Relaxed point defects in Ag2GaBO4 (I-4)

Each is one defect in a periodic cell, named by the atoms that it adds and removes. Nearby atoms may have rearranged, and its site needn't be the most stable one. Unless it was free, the lattice is the bulk crystal's, which may come from another functional.

One O vacancy (Ag16B8Ga8O31, charge +2), loosely relaxed in r2SCAN:
63
Lattice="-9.7885 0 0 0 -9.7885 0 -4.8943 -4.8943 7.5068" pbc="T T T"
Ga -7.381 -7.313 0.015
Ga -7.434 -2.376 0.149
Ag -5.002 -9.776 0.217
O -3.023 -8.87 0.838
O -1.774 -6.021 1.047
O -6.831 -5.851 0.993
O -3.085 -3.932 0.986
O -1.791 -1.187 0.961
O -8.009 -8.647 1.151
O -8.077 -3.756 1.205
O -6.824 -0.993 1.209
B -2.444 -9.856 1.746
Ag -9.936 -2.559 1.706
Ag -4.869 -7.252 1.814
Ag -9.782 -7.289 1.922
B -2.45 -4.971 1.851
B -7.371 -4.879 1.947
Ag -4.869 -2.49 1.933
B -7.296 -9.625 1.998
O -3.488 -10.438 2.617
O -11.152 -9.225 2.562
O -6.143 -8.979 2.668
O -3.498 -5.613 2.682
O -11.219 -4.319 2.722
O -6.265 -4.278 2.712
O -8.374 -5.527 2.853
O -8.193 -10.058 3.131
Ga -9.954 -10.307 3.38
Ga -4.824 -9.767 3.721
Ag -12.139 -7.41 3.694
Ga -4.885 -4.968 3.737
Ag -2.444 -2.468 3.67
Ga -9.811 -4.845 3.783
Ag -7.353 -2.492 3.761
Ag -7.471 -7.43 3.872
O -5.473 -11.204 4.677
O -4.235 -3.539 4.72
O -4.142 -8.417 4.797
O -5.508 -6.367 4.769
O -9.233 -3.407 4.767
O -10.491 -11.081 4.929
O -10.486 -6.175 4.94
B -4.865 -12.247 5.54
Ag -7.379 -9.836 5.513
Ag -12.21 -9.695 5.647
B -4.86 -7.388 5.607
Ag -7.28 -4.862 5.602
B -9.803 -12.208 5.693
Ag -12.322 -4.794 5.673
B -9.925 -6.914 5.966
O -8.555 -6.89 6.131
O -5.937 -12.865 6.376
O -13.601 -11.635 6.376
O -5.936 -8.105 6.384
O -8.711 -11.566 6.459
O -13.663 -6.735 6.511
O -10.81 -12.838 6.569
O -10.727 -7.695 6.771
Ag -14.631 -9.885 7.436
Ga -7.329 -7.478 7.425
Ag -14.647 -14.632 7.458
Ga -7.306 -12.253 7.454
Ag -9.854 -9.809 7.486

One Ag vacancy (Ag15B8Ga8O32, charge -1), loosely relaxed in r2SCAN:
63
Lattice="-9.7885 0 0 0 -9.7885 0 -4.8943 -4.8943 7.5068" pbc="T T T"
Ag -9.78 -9.778 0.054
Ga -7.391 -7.333 0.05
Ga -2.391 -7.346 0.052
Ag -9.798 -4.905 0.055
O -7.954 -8.771 1.022
O -3.093 -8.746 1.036
O -6.695 -5.927 1.033
O -1.834 -5.906 1.024
O -7.965 -3.825 1.042
O -3.098 -3.81 1.044
O -6.692 -1.079 1.032
O -1.828 -1.062 1.037
B -7.326 -9.792 1.853
B -2.451 -9.795 1.886
Ag -4.894 -7.332 1.867
B -7.328 -4.878 1.886
B -2.451 -4.883 1.861
Ag -9.792 -2.442 1.871
Ag -4.896 -2.441 1.87
O -8.377 -10.432 2.705
O -3.53 -10.439 2.7
O -11.222 -9.179 2.726
O -6.272 -9.163 2.696
O -8.347 -5.498 2.728
O -3.507 -5.512 2.707
O -11.193 -4.243 2.712
O -6.252 -4.235 2.699
Ga -9.78 -9.736 3.691
Ag -7.351 -7.334 3.684
Ag -2.43 -7.35 3.688
Ga -9.79 -4.945 3.695
Ag -7.367 -12.254 3.783
Ag -12.205 -12.213 3.789
Ga -4.903 -9.798 3.757
Ga -4.881 -4.88 3.76
O -5.538 -11.178 4.808
O -10.364 -11.149 4.784
O -9.143 -8.384 4.773
O -4.273 -8.394 4.78
O -10.435 -6.29 4.781
O -5.522 -6.275 4.79
O -9.205 -3.532 4.787
O -4.251 -3.488 4.802
B -9.78 -12.232 5.627
B -4.89 -12.228 5.647
Ag -12.234 -9.803 5.608
Ag -7.363 -9.785 5.632
B -9.784 -7.337 5.603
B -4.892 -7.335 5.621
Ag -12.215 -4.881 5.636
Ag -7.344 -4.869 5.618
O -10.836 -7.982 6.443
O -8.736 -6.699 6.446
O -5.936 -12.877 6.472
O -10.867 -12.812 6.471
O -8.696 -11.652 6.467
O -13.628 -11.582 6.467
O -5.949 -7.963 6.46
O -13.621 -6.712 6.454
Ag -9.766 -9.816 7.463
Ga -12.228 -7.352 7.486
Ga -7.348 -7.335 7.49
Ag -9.803 -4.868 7.467

One Ga vacancy (Ag16B8Ga7O32, charge -3), loosely relaxed in r2SCAN:
63
Lattice="-9.7885 0 0 0 -9.7885 0 -4.8943 -4.8943 7.5068" pbc="T T T"
Ag -9.789 -9.804 0.04
Ag -0.002 -4.899 0
Ga -7.392 -2.455 0.039
Ga -2.388 -7.338 0.051
O -7.881 -8.719 0.979
O -3.119 -8.74 1.011
O -6.706 -5.919 1.009
O -3.08 -3.871 1.008
O -6.67 -1.052 0.999
O -1.909 -1.072 0.987
O -1.783 -5.954 1.086
O -8.003 -3.835 1.078
Ag -4.939 -2.517 1.849
B -7.225 -9.758 1.868
B -2.567 -9.827 1.878
Ag -4.853 -7.277 1.851
B -7.378 -4.906 1.867
B -2.407 -4.879 1.87
Ag -9.682 -8.065 2.322
Ag -9.908 -1.772 2.324
O -3.683 -10.522 2.607
O -6.114 -9.067 2.602
O -8.406 -5.578 2.681
O -3.481 -5.495 2.732
O -6.31 -4.289 2.73
O -11.173 -4.205 2.687
O -8.168 -10.264 2.791
O -11.429 -9.321 2.813
Ag -12.157 -7.338 3.661
Ga -9.788 -4.896 3.691
Ag -7.421 -2.444 3.658
Ga -4.9 -9.794 3.811
Ag -7.339 -7.417 3.827
Ga -4.896 -4.895 3.75
Ag -12.233 -12.158 3.854
O -10.256 -11.407 4.707
O -9.311 -8.152 4.69
O -5.588 -11.171 4.824
O -4.21 -8.408 4.811
O -5.499 -6.309 4.769
O -4.295 -3.477 4.767
O -10.514 -6.11 4.899
O -9.063 -3.675 4.895
Ag -8.053 -9.901 5.172
Ag -11.572 -9.678 5.187
B -9.748 -12.349 5.63
B -4.907 -12.196 5.634
B -4.876 -7.379 5.63
B -9.816 -7.224 5.624
Ag -12.3 -4.844 5.647
Ag -7.275 -4.931 5.655
O -13.62 -11.569 6.414
O -5.944 -8.001 6.426
O -10.833 -12.904 6.501
O -5.912 -12.872 6.501
O -8.71 -11.699 6.518
O -10.85 -7.888 6.516
O -13.649 -6.706 6.481
O -8.733 -6.67 6.493
Ga -12.241 -12.18 7.455
Ag -9.789 -9.794 7.46
Ga -7.333 -7.398 7.455
Ag -9.786 -4.9 7.502

One Ga vacancy (Ag16B8Ga7O32, charge -2, atomic moments summing to 1 μB), relaxed in r2SCAN:
63
Lattice="-9.7885 0 0 0 -9.7885 0 -4.8943 -4.8943 7.5068" pbc="T T T"
Ga -2.38 -7.327 0.045
Ga -7.398 -2.47 0.034
Ag -4.901 -0.015 0.007
Ag -9.79 -9.804 0.061
O -3.103 -8.758 0.977
O -7.918 -8.706 0.998
O -6.716 -5.908 1.005
O -3.071 -3.878 1
O -1.87 -1.085 1.003
O -6.696 -1.032 0.977
O -1.767 -5.964 1.102
O -8.021 -3.82 1.103
Ag -4.852 -7.276 1.839
Ag -4.94 -2.525 1.841
B -2.557 -9.83 1.864
B -7.236 -9.746 1.861
B -7.382 -4.9 1.871
B -2.405 -4.884 1.868
Ag -9.707 -8.004 2.352
Ag -9.891 -1.778 2.391
O -3.676 -10.516 2.586
O -6.13 -9.068 2.597
O -8.407 -5.58 2.694
O -3.486 -5.498 2.721
O -6.308 -4.285 2.728
O -11.174 -4.204 2.697
O -8.166 -10.274 2.805
O -11.428 -9.306 2.813
Ag -2.399 -7.317 3.68
Ga -9.79 -4.897 3.701
Ga -4.894 -4.896 3.748
Ag -7.385 -2.468 3.697
Ag -12.259 -12.196 3.809
Ga -4.897 -9.793 3.798
Ag -7.325 -7.382 3.815
O -10.28 -11.412 4.709
O -9.296 -8.166 4.694
O -5.585 -11.174 4.808
O -4.203 -8.411 4.801
O -5.498 -6.311 4.767
O -4.287 -3.484 4.771
O -10.507 -6.131 4.903
O -9.071 -3.667 4.907
Ag -8.019 -9.885 5.137
Ag -11.622 -9.699 5.147
B -9.743 -12.346 5.644
B -4.898 -12.195 5.629
B -4.876 -7.383 5.625
B -9.816 -7.237 5.636
Ag -7.267 -4.932 5.659
Ag -12.297 -4.844 5.654
O -13.605 -11.554 6.389
O -5.95 -8.015 6.405
O -10.816 -12.891 6.533
O -5.9 -12.864 6.502
O -8.698 -11.669 6.502
O -10.856 -7.919 6.509
O -13.652 -6.712 6.48
O -8.746 -6.679 6.516
Ag -9.792 -9.793 7.437
Ga -12.254 -12.174 7.462
Ag -4.893 -9.794 7.505
Ga -7.318 -7.403 7.456

One B vacancy (Ag16B7Ga8O32, charge -3), loosely relaxed in r2SCAN:
63
Lattice="-9.7885 0 0 0 -9.7885 0 -4.8943 -4.8943 7.5068" pbc="T T T"
Ag -9.763 -4.913 0.001
Ga -7.289 -7.35 0.092
Ga -2.496 -7.339 0.074
O -2.95 -3.851 0.914
O -6.855 -1.013 0.896
O -3.016 -8.754 1.111
O -8.064 -8.685 1.107
O -1.736 -5.972 1.072
O -6.76 -5.915 1.101
O -8.057 -3.793 1.137
O -1.727 -1.085 1.108
B -7.391 -9.799 1.848
B -2.392 -4.865 1.835
Ag -4.884 -2.453 1.78
B -2.418 -9.838 1.906
Ag -9.84 -7.353 1.935
Ag -4.898 -7.343 1.875
B -7.341 -4.837 1.913
Ag -9.794 -2.429 1.867
O -8.427 -10.509 2.641
O -6.314 -9.208 2.647
O -3.463 -5.471 2.646
O -11.132 -4.172 2.617
O -6.223 -4.171 2.646
O -3.533 -10.504 2.651
O -11.198 -9.299 2.848
O -8.341 -5.371 2.868
Ga -4.885 -9.74 3.656
Ga -4.892 -4.953 3.671
Ag -2.467 -2.455 3.75
Ag -7.316 -12.233 3.751
Ga -9.763 -9.953 3.834
Ga -9.811 -4.729 3.822
Ag -11.784 -7.434 4.001
Ag -8.049 -7.214 4.018
O -4.207 -8.325 4.6
O -5.597 -6.362 4.599
O -5.398 -11.156 4.765
O -4.363 -3.54 4.778
O -10.498 -11.285 4.906
O -10.652 -5.849 4.917
O -9.085 -3.407 4.906
O -8.906 -8.881 4.968
B -4.903 -7.341 5.464
B -4.876 -12.233 5.626
Ag -7.142 -9.975 5.551
Ag -12.394 -4.72 5.55
Ag -12.396 -9.942 5.722
Ag -7.141 -4.705 5.681
B -9.79 -12.241 5.791
O -11.275 -8.187 6.337
O -8.269 -6.449 6.314
O -5.858 -8.049 6.353
O -13.732 -6.641 6.353
O -5.961 -12.745 6.491
O -13.576 -11.709 6.47
O -10.767 -12.935 6.665
O -8.807 -11.545 6.651
Ag -9.901 -5.461 7.244
Ag -9.709 -9.344 7.276
Ga -12.401 -7.359 7.435
Ga -7.187 -7.319 7.424
Ag -4.892 -14.663 7.503

One B vacancy (Ag16B7Ga8O32, charge -2, atomic moments summing to 0.9 μB), relaxed in r2SCAN:
63
Lattice="-9.7885 0 0 0 -9.7885 0 -4.8943 -4.8943 7.5068" pbc="T T T"
Ag -9.791 -9.722 0.033
Ag -9.766 -4.936 0.002
Ga -2.308 -2.427 0.001
Ga -7.28 -7.358 0.08
Ga -2.497 -7.324 0.064
O -6.792 -1.042 0.944
O -6.675 -5.891 1.018
O -3.066 -3.85 0.953
O -8.017 -8.695 1.109
O -3.013 -8.734 1.115
O -1.769 -5.944 1.06
O -8.024 -3.81 1.086
O -1.704 -1.062 1.151
Ag -4.888 -2.412 1.703
B -2.429 -4.86 1.841
B -7.358 -9.793 1.869
B -2.395 -9.795 1.934
Ag -4.896 -7.366 1.878
B -7.312 -4.856 1.865
Ag -9.743 -2.417 1.869
Ag -9.862 -7.369 2.013
O -6.224 -4.195 2.633
O -11.156 -4.143 2.594
O -8.402 -10.481 2.668
O -3.494 -10.461 2.687
O -6.292 -9.187 2.671
O -3.448 -5.511 2.706
O -8.34 -5.455 2.757
O -11.173 -9.197 2.864
Ga -4.871 -9.747 3.678
Ga -4.91 -4.955 3.69
Ga -9.78 -4.732 3.717
Ag -7.29 -2.456 3.741
Ga -9.761 -9.925 3.833
Ag -2.509 -2.473 3.753
Ag -12.028 -7.3 4.129
Ag -7.958 -7.229 4.121
O -5.625 -6.361 4.632
O -4.231 -8.322 4.657
O -5.385 -11.18 4.757
O -10.536 -5.943 4.795
O -4.346 -3.573 4.807
O -10.491 -11.298 4.854
O -9.081 -3.437 4.856
O -8.925 -8.901 5.051
Ag -7.114 -9.98 5.541
B -4.937 -7.322 5.522
B -4.873 -12.256 5.632
Ag -12.315 -4.775 5.554
B -9.789 -12.26 5.729
Ag -12.4 -9.967 5.686
Ag -7.173 -4.743 5.731
O -11.306 -8.135 6.242
O -5.875 -8.03 6.413
O -13.745 -6.61 6.386
O -8.312 -6.503 6.38
O -5.977 -12.757 6.48
O -13.585 -11.719 6.49
O -10.79 -12.954 6.595
O -8.822 -11.572 6.616
Ag -9.828 -9.456 7.147
Ag -9.876 -5.289 7.146
Ga -12.393 -7.334 7.438

One interstitial O atom (Ag16B8Ga8O33, charge -2), loosely relaxed in r2SCAN:
65
Lattice="-9.7885 0 0 0 -9.7885 0 -4.8943 -4.8943 7.5068" pbc="T T T"
Ga -7.366 -7.406 0.026
Ga -2.808 -7.076 0.375
O -6.955 -5.772 0.709
O -1.857 -0.972 0.924
O -6.757 -1.027 1.02
O -3.146 -8.744 1.105
O -8.03 -3.692 1.073
O -8.003 -8.732 1.185
O -1.701 -5.81 1.207
O -2.933 -3.702 1.165
O -4.283 -6.201 1.599
B -7.373 -4.847 1.745
Ag -9.809 -2.202 1.664
B -2.483 -9.791 1.849
Ag -9.835 -7.333 1.837
B -7.412 -9.875 1.95
Ag -4.921 -2.474 1.876
Ag -5.398 -7.797 1.996
B -2.157 -4.632 2.022
O -6.226 -4.31 2.542
O -10.753 -3.983 2.54
O -3.521 -10.519 2.694
O -11.232 -9.207 2.732
O -8.324 -5.508 2.672
O -8.453 -10.52 2.754
O -6.4 -9.377 2.907
Ga -4.744 -5.175 3.298
O -2.904 -4.959 3.265
Ag -2.486 -7.283 3.603
Ga -9.673 -4.835 3.742
Ag -7.254 -2.584 3.749
Ga -9.857 -9.858 3.766
Ga -4.847 -9.892 3.823
Ag -7.426 -7.273 3.862
Ag -2.668 -12.335 3.968
O -5.43 -6.37 4.604
O -10.364 -6.268 4.697
O -10.498 -11.273 4.76
O -4.172 -8.471 4.804
O -9.209 -8.436 4.754
O -5.6 -11.164 4.904
O -4.655 -3.635 4.851
O -9.092 -3.522 4.886
B -4.851 -7.349 5.534
B -9.785 -12.244 5.646
B -9.789 -7.314 5.553
Ag -12.283 -4.823 5.615
Ag -7.115 -4.794 5.639
B -5.079 -12.32 5.726
Ag -12.242 -9.863 5.733
Ag -7.371 -9.808 5.661
O -8.782 -11.528 6.421
O -10.856 -7.892 6.416
O -5.928 -7.944 6.383
O -13.624 -6.67 6.38
O -8.696 -6.726 6.378
O -10.848 -12.912 6.489
O -13.691 -11.775 6.478
O -6.16 -12.704 6.684
Ag -4.89 -14.569 7.392
Ag -4.852 -9.83 7.43
Ag -9.796 -9.622 7.462
Ga -12.261 -7.299 7.457
Ga -7.31 -7.327 7.453
Ag -9.734 -4.958 7.464

One interstitial O atom (Ag16B8Ga8O33, charge -1, atomic moments summing to 0.9 μB), loosely relaxed in r2SCAN:
65
Lattice="-9.7885 0 0 0 -9.7885 0 -4.8943 -4.8943 7.5068" pbc="T T T"
Ga -7.379 -7.38 0.005
Ag -4.958 -4.791 0.077
Ga -2.665 -7.168 0.225
O -6.934 -5.754 0.727
O -1.848 -0.983 0.949
O -6.763 -1.01 0.993
O -3.127 -8.726 1.101
O -2.979 -3.769 1.133
O -8.041 -3.683 1.07
O -7.997 -8.701 1.168
O -1.718 -5.871 1.179
O -4.324 -6.109 1.574
Ag -9.811 -2.247 1.72
B -7.386 -4.814 1.764
B -7.407 -9.852 1.926
B -2.473 -9.788 1.856
Ag -9.812 -7.334 1.871
Ag -4.935 -2.415 1.879
Ag -5.366 -7.752 1.987
B -2.204 -4.713 1.995
O -6.235 -4.26 2.549
O -10.827 -4.042 2.556
O -8.453 -10.492 2.728
O -3.517 -10.5 2.697
O -11.224 -9.201 2.739
O -8.33 -5.485 2.68
O -6.384 -9.35 2.875
O -2.966 -5.099 3.223
Ga -4.808 -5.033 3.472
Ag -2.489 -7.324 3.599
Ga -4.858 -9.884 3.813
Ga -9.842 -9.847 3.766
Ag -7.433 -7.278 3.841
Ga -9.696 -4.852 3.76
Ag -7.308 -2.553 3.756
Ag -2.602 -2.551 3.898
O -5.468 -6.352 4.642
O -10.361 -6.292 4.734
O -10.497 -11.245 4.78
O -4.204 -8.458 4.796
O -9.183 -8.449 4.781
O -4.567 -3.606 4.811
O -5.603 -11.181 4.873
O -9.116 -3.509 4.881
B -4.858 -7.341 5.55
Ag -7.351 -9.779 5.64
B -9.765 -7.338 5.585
Ag -12.229 -4.821 5.6
B -5.049 -12.309 5.684
B -9.794 -12.228 5.652
Ag -12.264 -9.835 5.665
Ag -7.187 -4.845 5.659
O -8.778 -11.509 6.436
O -5.908 -7.941 6.427
O -13.6 -6.661 6.356
O -8.684 -6.737 6.408
O -10.845 -12.89 6.502
O -13.695 -11.746 6.458
O -10.815 -7.95 6.469
O -6.123 -12.769 6.613
Ag -4.875 -14.611 7.412
Ag -4.853 -9.826 7.433
Ga -12.255 -7.299 7.446
Ga -7.304 -7.342 7.487
Ag -9.73 -4.949 7.463

One interstitial Ag atom (Ag17B8Ga8O32, charge +1), loosely relaxed in r2SCAN:
65
Lattice="-9.7885 0 0 0 -9.7885 0 -4.8943 -4.8943 7.5068" pbc="T T T"
Ag -4.913 -4.939 0.029
Ag -4.973 -9.806 0.074
Ga -2.45 -2.501 0.075
Ga -7.366 -2.395 0.098
O -2.999 -8.743 0.918
O -6.813 -6.002 0.988
O -1.843 -5.953 1.004
O -7.982 -3.901 0.975
O -1.771 -1.036 0.987
O -7.989 -8.752 1.079
O -3.101 -3.86 1.166
O -6.769 -1.074 1.255
Ag -10.049 -3.879 1.477
Ag -4.904 -7.399 1.66
B -2.402 -9.734 1.809
Ag -9.807 -7.316 1.811
B -7.388 -4.97 1.844
Ag -9.594 -1.458 1.826
B -2.586 -5.048 1.922
B -7.277 -9.669 1.993
Ag -4.898 -2.462 1.955
O -11.122 -9.08 2.644
O -3.679 -5.746 2.584
O -3.421 -10.345 2.668
O -6.161 -8.995 2.659
O -8.485 -5.582 2.704
O -6.367 -4.365 2.692
O -11.443 -4.557 2.997
O -8.213 -10.121 3.081
Ag -2.362 -2.421 3.595
Ga -4.81 -9.717 3.69
Ga -4.985 -5.048 3.685
Ag -7.395 -2.509 3.654
Ag -12.189 -7.339 3.839
Ga -9.875 -9.658 3.901
Ag -7.396 -7.341 3.852
Ga -9.798 -4.962 3.893
O -5.432 -11.234 4.555
O -4.286 -3.606 4.585
O -9.203 -3.438 4.727
O -10.497 -11.134 4.837
O -4.221 -8.399 4.86
O -9.207 -8.309 4.931
O -5.559 -6.344 4.863
O -10.472 -6.25 5.007
B -4.875 -12.329 5.388
Ag -7.408 -9.809 5.51
B -9.814 -12.217 5.62
Ag -12.323 -4.864 5.573
Ag -7.434 -4.934 5.647
Ag -12.168 -9.713 5.717
B -4.892 -7.358 5.689
B -9.803 -7.294 5.806
O -6.021 -12.849 6.218
O -13.586 -11.795 6.278
O -8.746 -11.578 6.423
O -10.82 -12.893 6.469
O -5.947 -8.041 6.526
O -13.665 -6.704 6.552
O -8.716 -6.674 6.594
O -10.81 -7.926 6.676
Ag -4.994 -10.071 6.817
Ag -4.88 -14.493 7.221
Ga -7.317 -12.22 7.406
Ga -12.257 -12.311 7.466

One interstitial Ga atom (Ag16B8Ga9O32, charge +3), loosely relaxed in r2SCAN:
65
Lattice="-9.7885 0 0 0 -9.7885 0 -4.8943 -4.8943 7.5068" pbc="T T T"
Ga -7.282 -7.359 0.006
Ga -2.449 -7.313 0.029
Ga -7.34 -2.472 0.013
Ag -9.779 -9.811 0.073
Ag -9.759 -4.882 0.142
O -3.149 -8.715 1.007
O -1.929 -1.059 0.981
O -6.687 -1.029 0.966
O -7.922 -8.701 1.086
O -6.572 -5.938 1.113
O -1.858 -5.95 1.125
O -3.209 -3.884 1.091
O -7.875 -3.836 1.134
Ga -4.859 -4.991 1.378
B -2.482 -9.773 1.831
Ag -9.879 -2.454 1.806
B -7.349 -9.837 1.857
Ag -4.96 -7.705 1.894
Ag -9.748 -7.314 1.862
B -2.407 -4.9 1.942
Ag -4.924 -2.173 1.922
B -7.318 -4.86 1.965
O -8.432 -10.528 2.59
O -11.189 -9.125 2.59
O -3.628 -5.5 2.747
O -6.05 -4.286 2.703
O -3.489 -10.361 2.751
O -6.353 -9.294 2.821
O -8.265 -5.467 2.837
O -11.222 -4.25 2.754
Ga -9.812 -9.822 3.575
Ag -7.322 -7.402 3.701
Ga -9.773 -4.874 3.744
Ag -7.319 -12.19 3.845
Ag -2.508 -12.208 3.763
Ga -4.891 -9.822 3.824
Ag -2.493 -7.422 3.79
Ga -4.874 -4.905 4.131
O -10.402 -11.196 4.703
O -9.227 -8.416 4.658
O -10.457 -6.29 4.708
O -5.456 -11.265 4.822
O -4.32 -8.389 4.83
O -9.124 -3.497 4.78
O -5.62 -6.333 4.932
O -4.144 -3.518 5.012
Ag -12.37 -9.831 5.539
Ag -7.188 -9.758 5.519
B -9.782 -7.308 5.503
B -9.807 -12.266 5.564
B -4.941 -7.389 5.733
Ag -12.18 -4.99 5.721
Ag -7.335 -4.812 5.716
B -4.843 -12.224 5.767
O -8.7 -6.725 6.301
O -10.851 -12.866 6.403
O -8.763 -11.589 6.472
O -10.811 -7.942 6.45
O -13.671 -6.767 6.549
O -5.916 -12.837 6.577
O -13.613 -11.542 6.599
Ag -9.769 -9.752 6.553
O -5.977 -8.056 6.573
Ag -9.768 -4.945 7.379
Ga -7.432 -7.357 7.475

One interstitial Ga atom (Ag16B8Ga9O32, charge +1), loosely relaxed in r2SCAN:
65
Lattice="-9.7885 0 0 0 -9.7885 0 -4.8943 -4.8943 7.5068" pbc="T T T"
Ga -7.302 -7.335 0.048
Ga -2.529 -7.318 0.048
Ga -7.323 -2.377 0.023
Ag -9.695 -9.755 0.1
Ag -9.746 -4.868 0.102
O -6.926 -5.621 0.724
O -3.098 -8.828 0.944
O -3.164 -3.817 1.032
O -1.85 -1.086 0.984
O -6.676 -0.957 1.017
O -1.915 -5.932 1.106
O -7.877 -8.628 1.24
O -7.915 -3.529 1.34
Ga -5.007 -5.709 1.495
B -2.457 -9.83 1.819
Ag -9.839 -7.313 1.846
B -7.418 -4.774 1.838
Ag -9.894 -2.375 1.777
Ag -5.005 -8.011 1.924
B -2.44 -4.805 1.903
Ag -4.938 -2.393 1.906
B -7.34 -9.829 1.965
O -11.221 -9.162 2.641
O -6.041 -4.474 2.609
O -11.154 -4.167 2.633
O -8.443 -10.499 2.664
O -3.51 -10.452 2.693
O -8.344 -5.461 2.704
O -3.486 -5.331 2.866
O -6.351 -9.394 2.992
Ag -2.548 -7.342 3.647
Ga -9.833 -9.816 3.656
Ag -7.316 -7.32 3.688
Ga -9.796 -4.848 3.671
Ag -2.506 -12.257 3.822
Ag -7.286 -2.486 3.784
Ga -4.792 -9.908 3.906
Ga -4.869 -4.879 4.065
O -9.227 -8.403 4.704
O -10.437 -6.271 4.653
O -9.182 -3.486 4.736
O -10.456 -11.166 4.763
O -5.484 -11.316 4.858
O -4.218 -8.443 4.883
O -5.549 -6.369 4.856
O -4.175 -3.541 5.058
Ag -7.18 -9.754 5.47
B -9.803 -7.28 5.5
B -9.793 -12.225 5.569
Ag -7.331 -4.802 5.631
Ag -12.247 -9.803 5.692
B -4.886 -7.385 5.707
Ag -12.121 -4.93 5.675
B -4.892 -12.272 5.815
O -8.672 -11.595 6.326
O -8.68 -6.698 6.286
O -10.843 -7.851 6.431
O -10.828 -12.827 6.462
O -5.931 -8.04 6.532
O -13.649 -6.706 6.519
O -5.98 -12.892 6.596
O -13.7 -11.605 6.66
Ag -9.54 -9.609 6.831
Ag -9.78 -4.975 7.338
Ga -7.386 -7.353 7.451

One interstitial Ga atom (Ag16B8Ga9O32, charge +2, atomic moments summing to 0.8 μB), loosely relaxed in r2SCAN:
65
Lattice="-9.7885 0 0 0 -9.7885 0 -4.8943 -4.8943 7.5068" pbc="T T T"
Ga -7.325 -7.369 0.015
Ga -2.48 -7.314 0.017
Ga -7.332 -2.404 0.033
Ag -9.724 -9.773 0.094
Ag -9.724 -4.869 0.1
O -6.833 -5.758 0.864
O -3.128 -8.741 0.997
O -3.18 -3.841 1.038
O -6.683 -0.983 1.027
O -1.889 -1.045 0.963
O -1.872 -5.931 1.081
O -7.903 -8.655 1.198
O -7.931 -3.642 1.271
Ga -4.944 -5.491 1.418
B -2.474 -9.798 1.829
Ag -9.904 -2.38 1.799
B -7.346 -9.829 1.941
Ag -4.999 -7.89 1.908
Ag -9.821 -7.308 1.866
B -7.386 -4.81 1.897
B -2.418 -4.832 1.882
Ag -4.928 -2.34 1.913
O -11.213 -9.152 2.634
O -6.027 -4.424 2.627
O -8.432 -10.499 2.67
O -3.51 -10.422 2.697
O -11.177 -4.196 2.658
O -8.303 -5.453 2.795
O -3.527 -5.404 2.799
O -6.341 -9.327 2.935
Ga -9.833 -9.816 3.646
Ag -7.338 -7.36 3.674
Ag -2.531 -7.375 3.7
Ga -9.798 -4.847 3.705
Ag -7.315 -12.257 3.809
Ag -2.5 -12.235 3.793
Ga -4.819 -9.883 3.871
Ga -4.859 -4.904 4.088
O -9.24 -8.399 4.696
O -10.455 -6.267 4.685
O -5.474 -11.315 4.814
O -10.46 -11.163 4.771
O -9.181 -3.474 4.751
O -4.239 -8.458 4.891
O -5.555 -6.385 4.853
O -4.158 -3.545 5.024
Ag -7.139 -9.753 5.505
B -9.802 -7.273 5.512
B -9.807 -12.233 5.579
Ag -7.337 -4.828 5.649
Ag -12.275 -9.813 5.669
B -4.895 -7.392 5.716
Ag -12.145 -4.949 5.693
B -4.881 -12.271 5.772
O -8.682 -6.691 6.287
O -8.698 -11.585 6.373
O -5.972 -12.901 6.548
O -10.827 -12.843 6.468
O -10.821 -7.866 6.469
O -13.648 -6.721 6.524
O -13.691 -11.602 6.626
O -5.945 -8.03 6.554
Ag -9.573 -9.638 6.703
Ag -9.772 -4.974 7.38
Ga -7.406 -7.346 7.462

One interstitial B atom (Ag16B9Ga8O32, charge +3), loosely relaxed in r2SCAN:
65
Lattice="-9.7885 0 0 0 -9.7885 0 -4.8943 -4.8943 7.5068" pbc="T T T"
Ag -9.714 -9.751 0.037
Ga -7.286 -7.391 0.025
Ga -7.26 -2.414 0.106
Ag -4.84 -0.095 0.093
O -2.905 -8.786 0.937
O -1.878 -5.97 0.922
O -2.843 -3.752 1.017
O -8.269 -3.704 1.006
O -7.864 -8.739 1.126
O -6.916 -5.827 1.098
O -1.673 -1.084 1.108
O -6.628 -1.088 1.234
B -2.302 -4.865 1.595
Ag -4.682 -7.723 1.827
B -2.344 -9.792 1.871
Ag -9.801 -7.49 1.86
B -7.948 -4.756 1.871
B -7.261 -9.768 2.015
B -6.009 -5.286 2.047
Ag -4.778 -2.467 1.98
Ag -9.766 -2.305 1.994
O -4.69 -5.48 2.183
O -8.991 -5.461 2.483
O -3.443 -10.385 2.663
O -11.137 -9.133 2.745
O -6.794 -4.436 2.779
O -8.316 -10.355 2.862
O -6.228 -9.1 2.852
O -2.147 -4.856 3.03
Ag -12.05 -12.174 3.68
Ag -12.214 -7.343 3.749
Ag -7.249 -12.18 3.836
Ga -4.766 -9.768 3.786
Ga -9.759 -9.74 3.82
Ag -7.293 -7.262 3.837
Ga -10.113 -4.926 3.846
Ga -4.084 -5.081 3.942
O -4.186 -3.367 4.514
O -9.305 -3.481 4.61
O -5.255 -6.251 4.744
O -5.431 -11.129 4.834
O -4.075 -8.395 4.837
O -9.138 -8.331 4.843
O -10.439 -11.128 4.857
O -10.512 -6.322 4.951
Ag -7.262 -4.895 5.39
B -4.798 -12.265 5.542
Ag -7.248 -9.704 5.494
B -9.788 -12.267 5.582
B -4.729 -7.296 5.636
Ag -12.172 -9.767 5.697
B -9.721 -7.294 5.723
Ag -12.156 -4.88 6
O -5.857 -12.987 6.297
O -8.669 -11.715 6.37
O -5.814 -7.885 6.424
O -8.592 -6.586 6.396
O -10.793 -12.894 6.493
O -13.56 -11.717 6.469
O -13.461 -6.662 6.483
O -10.641 -7.93 6.743
Ag -9.546 -9.81 7.129
Ag -4.919 -9.861 7.208
Ga -7.23 -12.329 7.337
Ga -7.207 -7.229 7.425
